Relaxed point defects in CdZnS2 (I-42d)

Each is one defect in a periodic cell, named by the atoms that it adds and removes. Nearby atoms may have rearranged, and its site needn't be the most stable one. Unless it was free, the lattice is the bulk crystal's, which may come from another functional.

One S vacancy (Cd12S23Zn12, charge +2), relaxed in r2SCAN:
47
Lattice="2.8304 -8.4913 -5.5576 2.8304 8.4913 -5.5576 8.4913 -2.8304 5.5576" pbc="T T T"
Cd 5.667 -2.841 -8.406
Zn 8.794 -0.361 -7.969
Cd 5.332 3.137 -8
S 4.22 -4.401 -6.969
S 7.045 -1.293 -6.918
S 4.252 1.203 -6.948
Zn 5.978 -5.304 -5.911
Cd 2.855 -2.764 -5.575
Cd 8.506 -2.869 -5.488
Zn 5.685 0.02 -5.526
Zn 11.322 -0.007 -5.521
Cd 8.485 2.828 -5.528
Zn 5.644 5.652 -5.516
S 4.424 -1.395 -4.178
S 10.074 -1.404 -4.166
S 6.926 1.411 -4.165
S 4.42 4.21 -4.183
S 6.875 -4.285 -4.121
S 12.517 -4.267 -4.142
Cd 8.543 -5.687 -2.795
Zn 5.643 -2.783 -2.795
Zn 11.282 -2.814 -2.783
Cd 2.823 0.012 -2.821
Cd 8.497 0.004 -2.753
Zn 5.697 2.82 -2.799
S 9.881 -9.697 -1.414
S 7.102 -7.226 -1.367
S 9.893 -4.067 -1.407
S 4.273 -4.037 -1.365
S 1.454 -1.612 -1.419
S 7.072 -1.597 -1.402
S 4.268 1.564 -1.42
S 9.933 1.603 -1.398
S 7.076 4.08 -1.393
Cd 10.975 5.353 -0.35
Zn 8.482 -2.834 -0.027
Cd 5.715 0.012 -0.01
Cd 11.284 -0.027 0.014
Zn 8.475 2.799 -0.021
S 9.744 -7.033 1.336
S 7.239 -4.227 1.375
S 4.048 -1.356 1.353
S 9.715 -1.435 1.378
S 7.269 1.399 1.383
Zn 8.469 -5.653 2.727
Cd 5.628 -2.831 2.72
Zn 8.511 -0.022 2.745

One S vacancy (Cd12S23Zn12, charge -2), relaxed in r2SCAN:
47
Lattice="2.8304 -8.4913 -5.5576 2.8304 8.4913 -5.5576 8.4913 -2.8304 5.5576" pbc="T T T"
Cd 5.752 0.367 -10.655
Cd 5.632 -2.879 -8.193
S 7.092 -1.105 -7.109
S 4.199 1.24 -6.902
S 4.336 -4.591 -6.789
Cd 8.445 -2.675 -5.674
Zn 5.672 -0.042 -5.619
Cd 2.868 -2.943 -5.537
Zn 5.904 -6.104 -5.102
S 6.97 -4.153 -4.203
S 4.401 -1.412 -4.167
S 10.105 -1.435 -4.166
S 6.913 1.404 -4.194
S 4.397 4.262 -4.178
S 12.554 -4.32 -4.122
Zn 5.883 -7.892 -3.449
Cd 2.886 -6.131 -3.224
Cd 8.471 -5.628 -2.76
Zn 5.61 -2.885 -2.791
Zn 11.343 -2.884 -2.751
Cd 8.503 -0.014 -2.803
Zn 5.669 2.839 -2.825
Cd 2.789 -0.021 -2.747
S 4.105 -4.214 -1.583
S 4.297 1.565 -1.453
S 9.866 -9.726 -1.382
S 7.058 -7.245 -1.398
S 7.081 -1.633 -1.416
S 9.871 1.607 -1.385
S 7.051 4.091 -1.391
S 9.927 -4.108 -1.332
S 1.296 -1.439 -1.252
Cd 5.601 -5.632 -0.085
Zn 2.787 -2.874 -0.134
Zn 8.503 -8.43 0.02
Zn 8.489 -2.848 0.014
Cd 5.666 -0.036 -0.022
Cd 11.305 0.009 0.01
Zn 8.456 2.845 0.031
S 4.032 -1.474 1.289
S 7.183 -4.237 1.373
S 9.702 -1.403 1.407
S 7.225 1.396 1.411
S 9.712 -7.036 1.482
Zn 8.476 -5.565 2.838
Cd 5.623 -2.775 2.78
Zn 8.495 0.023 2.87

One S vacancy (Cd12S23Zn12, charge -1, atomic moments summing to 0.5 μB), relaxed in r2SCAN:
47
Lattice="2.8304 -8.4913 -5.5576 2.8304 8.4913 -5.5576 8.4913 -2.8304 5.5576" pbc="T T T"
Cd 5.611 -2.828 -8.409
Zn 8.688 -0.277 -8.114
S 4.398 1.319 -7.11
S 4.214 -4.386 -6.97
S 7.041 -1.28 -6.919
Cd 2.911 2.78 -5.677
Zn 5.606 0.066 -5.582
Cd 8.386 2.873 -5.578
Zn 5.605 5.596 -5.649
Cd 8.502 -2.86 -5.489
Zn 5.378 -5.654 -5.331
Cd 3.04 -8.202 -5.233
S 12.548 -4.223 -4.223
S 4.387 -1.369 -4.174
S 10.102 -1.388 -4.174
S 4.394 4.22 -4.175
S 6.865 -4.225 -4.147
S 6.856 1.426 -4.127
Cd 3.359 -6.025 -3.425
Cd 8.486 -5.628 -2.793
Zn 5.593 -2.831 -2.759
Zn 11.388 -2.806 -2.782
Cd 8.482 -0.009 -2.786
Cd 2.784 0.014 -2.747
Zn 5.567 2.812 -2.712
S 4.132 -4.165 -1.524
S 9.921 -9.741 -1.401
S 7.061 -7.235 -1.374
S 9.908 -4.022 -1.408
S 7.024 -1.577 -1.381
S 9.911 1.586 -1.408
S 7.054 4.067 -1.404
S 1.347 -1.506 -1.309
S 4.081 1.655 -1.271
Zn 8.567 -8.455 0.02
Cd 11.278 -5.645 0.01
Zn 8.479 -2.809 -0.005
Cd 5.607 0.054 -0.02
Zn 8.495 2.831 -0.014
S 4.046 -1.448 1.346
S 9.751 -1.377 1.343
S 7.255 -4.284 1.353
S 7.217 1.425 1.371
S 9.822 -7.122 1.453
Zn 8.542 -5.662 2.79
Cd 5.705 -2.854 2.778
Zn 8.47 0.008 2.759

One interstitial S atom (Cd12S25Zn12, charge -2), relaxed in r2SCAN:
49
Lattice="2.8304 -8.4913 -5.5576 2.8304 8.4913 -5.5576 8.4913 -2.8304 5.5576" pbc="T T T"
Cd 5.691 -2.829 -8.262
Zn 8.503 -0.068 -8.302
S 7.081 -1.265 -6.891
S 4.237 1.301 -6.94
S 4.227 -4.455 -6.578
Cd 8.552 -2.91 -5.596
Zn 5.605 -0.001 -5.583
Cd 2.856 2.861 -5.556
Cd 8.392 2.805 -5.53
Zn 5.72 -5.674 -5.429
S 12.604 -3.915 -4.175
S 10.044 -1.397 -4.236
S 6.837 1.368 -4.191
S 4.476 -7.122 -4.099
S 6.957 -4.202 -4.126
S 4.419 -1.379 -4.137
S 4.704 4.245 -4.12
Cd 8.435 -0.046 -2.868
Cd 2.834 -5.658 -2.832
Zn 5.676 -2.811 -2.809
Zn 11.296 -2.718 -2.798
Cd 8.407 -5.687 -2.701
Cd 2.793 -0.031 -2.735
Zn 5.767 2.833 -2.719
Cd 8.526 5.652 -2.744
S 9.851 1.589 -1.707
S 9.943 -9.65 -1.48
S 4.264 -4.067 -1.456
S 9.912 -4.07 -1.452
S 1.393 -1.645 -1.365
S 7.052 -1.585 -1.404
S 4.195 1.635 -1.428
S 7.011 -7.282 -1.319
S 7.205 4.013 -1.32
Zn 8.45 -2.91 -0.064
Cd 5.547 -0.008 -0.062
Cd 0.044 0.113 -0.072
Zn 8.524 -8.509 -0.029
Cd 11.299 -5.581 0.039
Zn 2.889 -2.85 -0.003
Zn 8.649 2.754 0.119
S 7.174 -4.265 1.314
S 9.733 -7.072 1.358
S 9.678 -1.688 1.376
S 4.091 -1.438 1.41
S 6.927 1.418 1.362
S 9.975 1.441 1.427
Zn 8.471 -5.641 2.687
Zn 8.597 0.109 2.673

One interstitial S atom (Cd12S25Zn12, charge -1, atomic moments summing to 0.7 μB), loosely relaxed in r2SCAN:
49
Lattice="2.8304 -8.4913 -5.5576 2.8304 8.4913 -5.5576 8.4913 -2.8304 5.5576" pbc="T T T"
Cd 5.778 -2.715 -8.359
S 7.125 -1.219 -6.907
S 4.279 1.266 -6.932
S 4.202 -4.424 -6.795
Zn 5.692 -5.654 -5.555
Cd 8.559 -2.856 -5.57
Zn 5.656 -0.009 -5.553
Cd 8.4 2.797 -5.524
Cd 2.953 2.752 -5.443
S 4.473 -7.069 -4.156
S 6.906 -4.197 -4.206
S 12.597 -3.918 -4.165
S 4.408 -1.413 -4.181
S 10.045 -1.358 -4.184
S 6.888 1.354 -4.133
S 4.713 4.242 -4.115
Zn 5.691 -8.499 -2.783
Cd 2.839 -5.659 -2.816
Cd 8.363 -5.654 -2.755
Zn 5.658 -2.826 -2.826
Zn 11.287 -2.713 -2.771
Cd 2.794 -0.069 -2.765
Cd 8.508 5.646 -2.755
Cd 8.468 -0.031 -2.737
Zn 5.782 2.824 -2.705
S 9.903 -9.664 -1.462
S 9.879 -4.077 -1.472
S 4.187 1.616 -1.471
S 9.924 1.565 -1.485
S 4.271 -4.078 -1.443
S 7.035 -1.624 -1.393
S 7.027 -7.253 -1.34
S 1.407 -1.635 -1.344
S 7.187 4.036 -1.305
Cd 5.531 -0.022 -0.092
Cd 0.044 0.123 -0.081
Zn 8.502 -8.485 -0.017
Cd 11.28 -5.598 -0.019
Zn 8.422 -2.957 -0.047
Zn 2.907 -2.848 -0.008
Zn 8.567 2.833 0.191
S 6.922 1.42 1.34
S 9.745 -7.067 1.368
S 7.185 -4.319 1.38
S 9.66 -1.694 1.363
S 4.089 -1.428 1.405
S 9.981 1.425 1.458
Zn 8.463 0.023 2.6
Zn 8.501 -5.672 2.764

One interstitial Zn atom (Cd12S24Zn13, charge +2), relaxed in r2SCAN:
49
Lattice="2.8304 -8.4913 -5.5576 2.8304 8.4913 -5.5576 8.4913 -2.8304 5.5576" pbc="T T T"
Cd 5.687 -2.809 -8.305
Zn 8.484 0.006 -8.309
S 4.3 1.23 -6.983
S 4.275 -4.378 -6.911
S 7.09 -1.228 -6.925
Cd 8.513 -2.824 -5.585
Zn 5.673 0.002 -5.571
Cd 2.855 -8.458 -5.504
Zn 5.659 -5.615 -5.516
Cd 2.843 -2.832 -5.509
Cd 3.073 2.826 -5.537
S 4.463 -7.061 -4.153
S 6.94 -4.203 -4.154
S 10.133 -1.452 -4.202
S 4.424 -1.373 -4.158
S 6.878 1.463 -4.206
S 12.604 -4.225 -4.131
S 4.464 4.295 -4.123
Cd 8.51 0.008 -3.054
Cd 2.9 -5.64 -2.768
Zn 5.632 -2.826 -2.833
Zn 11.344 -2.823 -2.77
Zn 5.694 2.852 -2.769
Cd 8.426 -5.603 -2.694
Cd 2.882 -0.041 -2.689
S 9.92 -9.741 -1.365
S 7.102 -7.264 -1.382
S 9.943 -4.082 -1.385
S 4.291 -4.016 -1.382
S 1.395 -1.589 -1.366
S 4.215 1.664 -1.408
S 7.101 4.08 -1.394
S 7.144 -1.492 -1.32
S 9.862 1.501 -1.322
Zn 8.495 0.021 -0.079
Zn 8.52 -8.485 0.001
Cd 5.673 -5.658 -0.033
Zn 8.511 -2.965 0.026
Zn 2.845 -2.823 -0.001
Cd 5.449 0.049 0.037
Zn 8.52 2.982 0.019
S 9.75 -7.094 1.417
S 7.239 -4.279 1.419
S 4.05 -1.434 1.434
S 9.736 -1.368 1.377
S 7.271 1.399 1.381
Zn 8.58 -5.628 2.728
Cd 5.68 -2.813 2.793
Zn 8.513 0.02 2.935

S in place of one Cd atom (Cd11S25Zn12, charge +2), loosely relaxed in r2SCAN:
48
Lattice="2.8304 -8.4913 -5.5576 2.8304 8.4913 -5.5576 8.4913 -2.8304 5.5576" pbc="T T T"
S 5.65 -0.069 -11.062
Cd 5.766 -2.837 -8.332
Cd 5.488 2.883 -8.31
Zn 8.548 -0.223 -8.241
S 4.213 -4.349 -7.012
S 7.055 -1.267 -6.868
S 4.257 1.241 -6.9
Zn 5.778 -5.472 -5.808
Cd 8.482 -2.882 -5.485
Zn 5.655 0.008 -5.484
Cd 2.813 2.811 -5.487
Cd 8.482 2.834 -5.531
Zn 5.743 5.571 -5.512
S 4.059 -7.45 -4.347
S 12.777 -4.064 -4.282
S 6.816 -4.293 -4.154
S 10.069 -1.39 -4.195
S 4.446 4.211 -4.154
S 4.386 -1.399 -4.133
S 6.922 1.412 -4.144
Cd 8.489 -5.664 -2.812
Zn 5.624 -2.816 -2.767
Cd 8.482 -0.018 -2.755
Zn 5.698 2.815 -2.767
Zn 11.271 -2.665 -2.721
Cd 2.801 0.007 -2.741
S 6.998 -7.223 -1.47
S 9.918 -4.055 -1.463
S 9.832 -9.595 -1.388
S 4.227 -4.138 -1.444
S 7.066 -1.61 -1.386
S 4.267 1.571 -1.383
S 9.958 1.561 -1.399
S 7.087 4.109 -1.392
S 1.47 -1.658 -1.296
Zn 8.511 2.813 -0.146
Zn 8.411 -8.4 -0.018
Cd 11.321 -5.592 -0.008
Zn 8.499 -2.838 -0.018
Cd 5.738 0.031 0.025
S 9.71 -7.011 1.346
S 7.26 -4.238 1.389
S 4.115 -1.418 1.363
S 9.71 -1.439 1.415
S 7.328 1.507 1.367
Zn 8.479 0.01 2.744
Zn 8.478 -5.635 2.783
Cd 5.712 -2.807 2.795

S in place of one Cd atom (Cd11S25Zn12, charge +1, atomic moments summing to 0.7 μB), relaxed in r2SCAN:
48
Lattice="2.8304 -8.4913 -5.5576 2.8304 8.4913 -5.5576 8.4913 -2.8304 5.5576" pbc="T T T"
S 5.633 -0.098 -10.731
Cd 5.771 -2.889 -8.262
Zn 8.493 -0.18 -8.304
Cd 5.499 2.899 -8.308
S 4.201 -4.398 -6.975
S 4.24 1.266 -6.868
S 7.088 -1.289 -6.849
Zn 5.795 -5.485 -5.788
Cd 8.487 2.817 -5.567
Cd 8.513 -2.881 -5.462
Zn 5.671 0.009 -5.515
Cd 2.812 2.868 -5.495
S 4.411 -1.403 -4.167
S 10.092 -1.385 -4.181
S 6.923 1.419 -4.152
S 4.461 4.255 -4.173
S 4.082 -7.385 -4.108
S 6.842 -4.304 -4.144
S 12.712 -4.114 -4.066
Cd 8.492 -5.693 -2.781
Zn 5.628 -2.811 -2.777
Cd 2.797 0.012 -2.789
Cd 8.501 0.008 -2.759
Zn 5.696 2.835 -2.784
Zn 11.28 -2.688 -2.697
S 9.836 -9.638 -1.495
S 6.993 -7.256 -1.475
S 1.493 -1.671 -1.479
S 4.249 -4.13 -1.445
S 9.906 -4.066 -1.435
S 7.069 -1.588 -1.4
S 4.265 1.575 -1.407
S 9.953 1.611 -1.407
S 7.094 4.118 -1.4
Zn 8.453 -8.476 -0.102
Zn 2.857 -2.852 -0.068
Zn 8.523 2.853 -0.117
Cd 11.311 -5.618 0.016
Zn 8.489 -2.832 -0.024
Cd 5.718 0.033 0.029
S 9.689 -7.068 1.302
S 7.244 -4.249 1.344
S 4.075 -1.414 1.319
S 9.713 -1.408 1.372
S 7.325 1.521 1.352
Zn 8.506 -5.636 2.724
Cd 5.691 -2.803 2.736
Zn 8.462 0 2.729

S in place of one Zn atom (Cd12S25Zn11, charge +4), loosely relaxed in r2SCAN:
48
Lattice="2.8304 -8.4913 -5.5576 2.8304 8.4913 -5.5576 8.4913 -2.8304 5.5576" pbc="T T T"
Cd 5.546 -2.873 -8.355
S 4.262 -4.464 -6.931
S 6.949 -1.125 -6.761
S 4.458 1.075 -6.736
Zn 5.647 -5.713 -5.543
S 5.676 0.001 -5.544
Cd 8.612 -2.957 -5.416
S 4.559 -1.266 -4.343
S 6.777 1.241 -4.335
S 4.377 -7.109 -4.178
S 6.896 -4.282 -4.176
S 12.599 -4.278 -4.246
S 4.415 4.316 -4.171
S 10.16 -1.43 -4.148
Cd 2.972 -5.556 -2.863
Zn 11.192 -3.085 -2.937
Zn 5.766 -8.317 -2.845
Cd 8.494 -5.713 -2.778
Zn 5.842 -2.922 -2.687
Cd 8.576 -0.134 -2.707
Cd 2.738 0.119 -2.733
Zn 5.43 2.999 -2.613
S 1.448 -1.602 -1.466
S 9.878 1.605 -1.477
S 9.926 -9.736 -1.412
S 9.876 -4.067 -1.376
S 4.239 -3.985 -1.396
S 7.052 -1.55 -1.351
S 4.246 1.542 -1.354
S 7.08 4.053 -1.438
S 7.095 -7.274 -1.328
Cd 11.202 -5.781 -0.142
Cd 5.76 -5.544 -0.143
Zn 8.575 -8.523 -0.011
Zn 8.447 -2.835 0.01
Zn 2.825 -2.737 -0.005
Zn 8.461 2.783 -0.035
Cd 5.64 -0.013 0.109
Cd 11.164 0.2 0.152
S 9.714 -1.411 1.344
S 9.746 -7.108 1.426
S 7.225 -4.246 1.392
S 7.261 1.416 1.396
S 4.009 -1.415 1.471
Zn 8.495 -5.645 2.734
Cd 5.674 -2.808 2.779
Zn 8.479 -0.009 2.767
Cd 8.508 -2.85 5.467

S in place of one Zn atom (Cd12S25Zn11, charge +3, atomic moments summing to 0.7 μB), loosely relaxed in r2SCAN:
48
Lattice="2.8304 -8.4913 -5.5576 2.8304 8.4913 -5.5576 8.4913 -2.8304 5.5576" pbc="T T T"
Cd 5.6 -2.893 -8.386
S 7.275 -1.426 -7.155
S 4.24 -4.419 -6.932
S 4.387 1.133 -6.676
Cd 8.605 -2.927 -5.582
Zn 5.638 -5.629 -5.521
S 5.6 0.068 -5.417
S 4.426 -7.099 -4.177
S 12.582 -4.282 -4.228
S 6.915 -4.202 -4.189
S 10.127 -1.44 -4.172
S 4.441 -1.184 -4.186
S 6.751 1.362 -4.192
S 4.431 4.26 -4.213
Zn 11.132 -3.099 -2.955
Zn 5.752 -8.439 -2.837
Cd 8.46 -5.667 -2.779
Cd 2.958 -5.623 -2.829
Zn 5.805 -2.869 -2.713
Cd 8.555 -0.113 -2.741
Zn 5.507 2.908 -2.701
Cd 2.676 0.158 -2.649
S 9.902 1.559 -1.455
S 7.126 3.993 -1.469
S 9.902 -9.737 -1.393
S 7.089 -7.265 -1.357
S 4.243 -3.999 -1.419
S 1.413 -1.6 -1.411
S 7.062 -1.544 -1.352
S 9.865 -4.062 -1.345
S 4.219 1.608 -1.333
Cd 11.237 -5.729 -0.079
Cd 5.724 -5.581 -0.121
Zn 8.544 -8.501 -0.002
Zn 2.832 -2.772 -0.009
Zn 8.441 -2.822 0.036
Zn 8.495 2.77 -0.036
Cd 5.665 0.048 0.057
Cd 11.211 0.093 0.115
S 9.767 -7.117 1.44
S 7.238 -4.283 1.39
S 4.091 -1.424 1.384
S 9.669 -1.386 1.387
S 7.248 1.452 1.411
Zn 8.509 -5.669 2.762
Cd 5.685 -2.827 2.767
Zn 8.44 0.024 2.799
Cd 8.49 -2.82 5.528

Cd in place of one S atom (Cd13S23Zn12, charge +4), relaxed in r2SCAN:
48
Lattice="2.8304 -8.4913 -5.5576 2.8304 8.4913 -5.5576 8.4913 -2.8304 5.5576" pbc="T T T"
Cd 5.645 -2.817 -8.361
Cd 5.316 3.122 -7.994
Zn 8.809 -0.356 -7.808
S 4.218 -4.413 -6.954
S 7.036 -1.304 -6.88
S 4.25 1.2 -6.929
Zn 5.999 -5.192 -5.888
Zn 5.689 0.039 -5.525
Zn 11.317 0.034 -5.466
Cd 8.442 2.822 -5.515
Zn 5.639 5.532 -5.496
Cd 8.485 -2.824 -5.394
S 4.463 -1.438 -4.214
S 6.878 -4.285 -4.069
S 12.477 -4.284 -4.086
S 10.098 -1.385 -4.134
S 6.912 1.397 -4.12
S 4.37 4.21 -4.146
Cd 2.821 0.009 -3.129
Zn 11.133 2.776 -2.935
Zn 5.823 2.958 -2.89
Zn 5.624 -2.798 -2.777
Cd 8.538 -5.666 -2.749
Zn 11.263 -2.806 -2.743
Cd 8.528 0.011 -2.737
Cd 8.529 5.61 -2.681
S 9.868 -9.644 -1.384
S 9.888 -4.061 -1.377
S 4.256 -4.04 -1.355
S 7.083 -1.615 -1.439
S 1.434 -1.525 -1.363
S 4.247 1.565 -1.389
S 9.924 1.639 -1.364
S 7.112 -7.189 -1.315
S 7.034 4.108 -1.326
Cd 10.816 5.368 -0.294
Cd 11.336 -5.604 -0.04
Zn 8.467 -2.84 -0.049
Cd 5.929 -0.005 0.008
Cd 11.279 -0.032 -0.015
Cd 2.716 0.166 -0.033
Zn 8.46 2.809 0.011
S 9.653 -1.392 1.343
S 9.745 -6.985 1.372
S 7.188 -4.184 1.365
S 4.053 -1.361 1.438
S 7.277 1.442 1.443
Zn 8.512 -0.007 2.767

Cd in place of one S atom (Cd13S23Zn12, charge -2), relaxed in r2SCAN:
48
Lattice="2.8304 -8.4913 -5.5576 2.8304 8.4913 -5.5576 8.4913 -2.8304 5.5576" pbc="T T T"
Cd 5.708 -2.743 -8.482
Cd 5.993 2.052 -8.478
Zn 8.009 0.567 -7.393
S 4.276 -4.354 -7.088
S 4.146 1.095 -6.852
S 7.018 -1.416 -6.742
Zn 5.776 -5.652 -5.86
Cd 8.626 -2.908 -5.48
Zn 5.549 -0.107 -5.459
Cd 2.791 -8.078 -5.309
Cd 5.338 -7.552 -4.352
S 7.007 1.368 -4.301
S 4.444 4.292 -4.306
S 12.496 -4.279 -4.247
S 6.912 -4.231 -4.227
S 4.308 -1.47 -4.083
S 10.181 -1.479 -4.109
Zn 5.797 2.891 -3.034
Cd 8.32 -5.803 -2.83
Zn 5.634 -2.893 -2.793
Cd 8.513 -0.054 -2.832
Zn 11.299 -3.004 -2.712
Cd 2.717 0.032 -2.745
S 4.405 1.649 -1.741
S 9.855 -9.647 -1.51
S 4.178 -4.171 -1.524
S 9.892 1.576 -1.46
S 7.119 4.105 -1.518
S 9.823 -4.227 -1.385
S 7.064 -1.61 -1.432
S 1.278 -1.485 -1.355
S 7.245 -7.233 -1.035
Zn 2.827 -2.804 -0.228
Cd 5.56 0.029 -0.125
Cd 11.328 0.015 -0.056
Zn 8.469 2.822 -0.085
Cd 11.294 -5.784 0.042
Cd 5.699 -5.47 -0.012
Zn 8.488 -2.852 -0.042
Zn 8.72 -8.511 0.197
S 3.944 -1.381 1.231
S 9.7 -1.376 1.318
S 7.171 1.422 1.28
S 7.275 -4.181 1.445
S 9.954 -7.203 1.633
Cd 5.583 -2.671 2.675
Zn 8.461 0.06 2.693
Zn 8.578 -5.679 2.765

Cd in place of one S atom (Cd13S23Zn12, charge -4), loosely relaxed in r2SCAN:
48
Lattice="2.8304 -8.4913 -5.5576 2.8304 8.4913 -5.5576 8.4913 -2.8304 5.5576" pbc="T T T"
Cd 5.725 0.113 -10.923
Cd 5.79 -2.557 -8.624
Zn 8.424 -0.051 -8.033
S 4.153 -4.063 -7.261
S 4.263 1.146 -6.984
S 7.045 -1.419 -6.743
Zn 5.473 -5.303 -5.819
Cd 8.708 -2.91 -5.51
Zn 5.587 -0.066 -5.514
Cd 5.187 -7.36 -4.564
S 4.381 4.266 -4.352
S 12.374 -4.261 -4.3
S 6.996 1.392 -4.297
S 6.944 -4.069 -4.158
S 10.135 -1.392 -4.077
S 4.304 -1.336 -4.059
Cd 3.389 -6.143 -3.03
Zn 5.783 2.929 -3.042
Cd 8.285 -5.749 -2.834
Zn 11.467 2.626 -2.82
Zn 11.289 -2.935 -2.731
Zn 5.677 -2.735 -2.729
Cd 8.363 -0.087 -2.728
Cd 2.731 0.159 -2.484
S 4.335 1.918 -1.683
S 9.939 -9.732 -1.45
S 4.278 -4.084 -1.468
S 7.159 4.005 -1.452
S 9.791 -4.116 -1.392
S 1.372 -1.694 -1.447
S 9.893 1.497 -1.43
S 7.223 -7.342 -1.177
S 6.895 -1.444 -1.211
Cd 5.711 -5.62 -0.135
Zn 2.903 -2.82 -0.094
Cd 11.33 -0.117 -0.057
Zn 8.423 -2.764 -0.035
Zn 8.406 2.674 -0.02
Zn 8.687 -8.536 0.116
Cd 11.291 -5.638 0.052
Cd 4.889 0.268 0.35
S 7.422 -4.403 1.327
S 7.072 1.359 1.32
S 9.678 -1.397 1.391
S 9.974 -7.25 1.489
S 4.098 -1.866 1.614
Zn 8.414 0.083 2.728
Cd 5.94 -3.017 2.779

Cd in place of one S atom (Cd13S23Zn12, charge +1, atomic moments summing to 0.5 μB), relaxed in r2SCAN:
48
Lattice="2.8304 -8.4913 -5.5576 2.8304 8.4913 -5.5576 8.4913 -2.8304 5.5576" pbc="T T T"
Cd 5.639 -2.804 -8.425
Cd 5.528 2.977 -8.141
Zn 8.758 -0.228 -8.001
S 4.219 -4.4 -6.984
S 4.24 1.206 -6.951
S 7.055 -1.277 -6.93
Zn 5.923 -5.325 -5.818
Cd 2.842 -2.785 -5.567
Zn 5.592 5.67 -5.561
Cd 8.561 -2.815 -5.524
Zn 5.665 0.009 -5.543
Cd 8.468 2.828 -5.542
Cd 4.539 -7.103 -4.157
S 12.475 -4.285 -4.188
S 4.409 -1.391 -4.169
S 10.106 -1.39 -4.152
S 6.904 1.405 -4.17
S 4.401 4.223 -4.182
S 6.939 -4.196 -4.141
Cd 8.518 -5.683 -2.793
Zn 11.296 -2.855 -2.789
Zn 5.639 -2.782 -2.782
Cd 2.769 -0.022 -2.785
Cd 8.484 -0.011 -2.77
Zn 5.667 2.823 -2.809
Zn 11.293 2.817 -2.814
S 9.83 -9.737 -1.47
S 9.884 -4.07 -1.396
S 1.38 -1.63 -1.426
S 7.064 -1.589 -1.387
S 4.233 1.574 -1.411
S 9.901 1.582 -1.41
S 7.054 4.071 -1.417
S 7.155 -7.218 -1.296
S 4.266 -4.02 -1.349
Cd 11.207 5.626 -0.052
Zn 8.566 -8.514 0.036
Zn 8.479 -2.835 -0.01
Cd 5.67 0.001 0.006
Cd 11.291 -0.014 -0.006
Zn 8.457 2.801 -0.045
S 9.775 -7.06 1.376
S 7.24 -4.255 1.365
S 4.008 -1.372 1.366
S 9.717 -1.421 1.375
S 7.24 1.4 1.372
Cd 5.629 -2.859 2.71
Zn 8.462 -0.038 2.753

Cd in place of one S atom (Cd13S23Zn12, charge +3, atomic moments summing to 0.5 μB), relaxed in r2SCAN:
48
Lattice="2.8304 -8.4913 -5.5576 2.8304 8.4913 -5.5576 8.4913 -2.8304 5.5576" pbc="T T T"
Cd 5.663 -2.826 -8.39
Cd 5.363 3.078 -8.047
Zn 8.771 -0.335 -7.917
S 4.217 -4.397 -6.984
S 7.042 -1.301 -6.899
S 4.249 1.198 -6.94
Zn 5.924 -5.278 -5.857
Zn 5.687 0.03 -5.53
Zn 11.307 0.021 -5.492
Cd 8.46 2.82 -5.506
Zn 5.654 5.586 -5.535
Cd 8.498 -2.841 -5.447
S 4.457 -1.437 -4.211
S 4.408 4.216 -4.168
S 6.889 -4.287 -4.105
S 12.496 -4.274 -4.114
S 10.088 -1.398 -4.148
S 6.908 1.4 -4.129
Cd 2.834 -0.023 -2.982
Cd 8.543 -5.681 -2.772
Zn 5.644 -2.804 -2.789
Zn 11.266 -2.82 -2.756
Zn 11.247 2.84 -2.831
Zn 5.737 2.879 -2.826
Cd 8.526 0.013 -2.747
Cd 8.508 5.613 -2.736
S 9.849 -9.655 -1.418
S 4.271 -4.06 -1.375
S 9.887 -4.072 -1.387
S 7.102 -1.623 -1.433
S 1.455 -1.538 -1.362
S 4.234 1.524 -1.383
S 9.935 1.623 -1.376
S 7.046 4.088 -1.357
S 7.095 -7.206 -1.346
Cd 10.942 5.498 -0.192
Cd 11.335 -5.614 -0.03
Zn 8.483 -2.842 -0.023
Cd 5.856 -0.012 -0.021
Cd 11.291 -0.026 0
Zn 8.481 2.816 -0.011
Cd 2.426 0.459 0.322
S 9.736 -7.007 1.367
S 7.22 -4.216 1.38
S 4.066 -1.356 1.366
S 9.699 -1.418 1.365
S 7.28 1.424 1.404
Zn 8.51 -0.016 2.75

Cd in place of one S atom (Cd13S23Zn12, charge -1, atomic moments summing to 0.5 μB), loosely relaxed in r2SCAN:
48
Lattice="2.8304 -8.4913 -5.5576 2.8304 8.4913 -5.5576 8.4913 -2.8304 5.5576" pbc="T T T"
Cd 5.706 -2.72 -8.482
Cd 6.1 2.345 -8.192
Zn 8.008 0.561 -7.434
S 4.267 -4.333 -7.109
S 4.188 1.14 -6.891
S 7.027 -1.395 -6.753
Zn 5.714 -5.628 -5.853
Cd 2.817 -2.958 -5.514
Cd 8.567 -2.947 -5.477
Zn 5.552 -0.098 -5.477
Zn 11.494 -0.072 -5.41
Cd 4.95 -7.554 -4.407
S 12.51 -4.242 -4.265
S 6.969 1.376 -4.268
S 4.448 4.297 -4.268
S 6.875 -4.314 -4.202
S 4.346 -1.49 -4.103
S 10.127 -1.485 -4.132
Zn 5.755 2.875 -2.964
Cd 8.424 -5.755 -2.805
Zn 5.667 -2.887 -2.784
Cd 2.766 0.023 -2.787
Cd 8.497 -0.047 -2.822
Zn 11.311 -2.944 -2.741
S 4.364 1.631 -1.636
S 9.841 -9.666 -1.539
S 1.365 -1.629 -1.497
S 9.903 1.567 -1.466
S 7.107 4.115 -1.515
S 9.878 -4.192 -1.374
S 4.258 -4.053 -1.362
S 7.089 -1.623 -1.414
S 7.23 -7.23 -1.11
Zn 2.841 -2.73 -0.087
Cd 5.604 0 -0.101
Zn 8.481 2.84 -0.108
Zn 8.514 -2.859 -0.021
Cd 11.341 0.024 -0.049
Cd 5.734 -5.519 0.064
S 9.724 -1.374 1.331
S 3.886 -1.2 1.32
S 7.203 1.432 1.271
S 7.302 -4.187 1.471
S 9.992 -7.318 1.571
Cd 5.531 -2.667 2.632
Zn 8.587 -5.798 2.69
Zn 8.474 0.062 2.685
Cd 8.436 -2.724 5.439
